Relaxed structures: BeCu2I4

In BeCu2I4, every Be atom was replaced by Mg or Cd. Each began in the structure of BeCu2I4, and the atoms and the lattice relaxed within its symmetry.

BeCu2I4 (I-42m), relaxed in HSE06 (VASP):
{"group": "I-42m", "cell": {"a": 6.14, "c": 11.341}, "sites": [["Be", "2a", 0, 0, 0], ["Cu", "4d", 0, 0.5, 0.25], ["I", "8i", 0.2315, 0.2315, 0.8817]]}

BeCu2I4 (I-42m), relaxed in PBEsol (GPAW):
{"group": "I-42m", "cell": {"a": 5.984, "c": 11.196}, "sites": [["Be", "2a", 0, 0, 0], ["Cu", "4d", 0, 0.5, 0.25], ["I", "8i", 0.2399, 0.2399, 0.8827]]}

BeCu2I4 (I-42m), relaxed in LDA (VASP):
{"group": "I-42m", "cell": {"a": 5.86, "c": 11.065}, "sites": [["Be", "2a", 0, 0, 0], ["Cu", "4d", 0, 0.5, 0.25], ["I", "8i", 0.2431, 0.2431, 0.883]]}

BeCu2I4 (I-42m), relaxed in MS0 (VASP):
{"group": "I-42m", "cell": {"a": 6.052, "c": 11.254}, "sites": [["Be", "2a", 0, 0, 0], ["Cu", "4d", 0, 0.5, 0.25], ["I", "8i", 0.2344, 0.2344, 0.8797]]}

MgCu2I4 (I-42m), relaxed in HSE06 (VASP):
{"group": "I-42m", "cell": {"a": 6.178, "c": 12.336}, "sites": [["Cu", "4d", 0, 0.5, 0.25], ["I", "8i", 0.2438, 0.2438, 0.3715], ["Mg", "2a", 0, 0, 0]]}

MgCu2I4 (I-42m), relaxed in r2SCAN (VASP):
{"group": "I-42m", "cell": {"a": 6.111, "c": 12.233}, "sites": [["Cu", "4d", 0, 0.5, 0.25], ["I", "8i", 0.2398, 0.2398, 0.3714], ["Mg", "2a", 0, 0, 0]]}

MgCu2I4 (I-42m), relaxed in LDA (VASP):
{"group": "I-42m", "cell": {"a": 5.933, "c": 11.831}, "sites": [["Cu", "4d", 0, 0.5, 0.25], ["I", "8i", 0.2307, 0.2307, 0.3728], ["Mg", "2a", 0, 0, 0]]}

MgCu2I4 (I-42m), relaxed in MS0 (VASP):
{"group": "I-42m", "cell": {"a": 6.105, "c": 12.215}, "sites": [["Cu", "4d", 0, 0.5, 0.25], ["I", "8i", 0.2413, 0.2413, 0.3694], ["Mg", "2a", 0, 0, 0]]}

CdCu2I4 (I-42m), relaxed in PBEsol (GPAW):
{"group": "I-42m", "cell": {"a": 6.03, "c": 12.249}, "sites": [["Cd", "2a", 0, 0, 0], ["Cu", "4d", 0, 0.5, 0.25], ["I", "8i", 0.2304, 0.2304, 0.3701]]}

CdCu2I4 (I-42m), relaxed in r2SCAN (VASP):
{"group": "I-42m", "cell": {"a": 6.112, "c": 12.46}, "sites": [["Cd", "2a", 0, 0, 0], ["Cu", "4d", 0, 0.5, 0.25], ["I", "8i", 0.2343, 0.2343, 0.3685]]}

CdCu2I4 (I-42m), relaxed in LDA (VASP):
{"group": "I-42m", "cell": {"a": 5.924, "c": 12.017}, "sites": [["Cd", "2a", 0, 0, 0], ["Cu", "4d", 0, 0.5, 0.25], ["I", "8i", 0.2267, 0.2267, 0.3705]]}

CdCu2I4 (I-42m), relaxed in MS0 (VASP):
{"group": "I-42m", "cell": {"a": 6.089, "c": 12.547}, "sites": [["Cd", "2a", 0, 0, 0], ["Cu", "4d", 0, 0.5, 0.25], ["I", "8i", 0.2373, 0.2373, 0.3661]]}
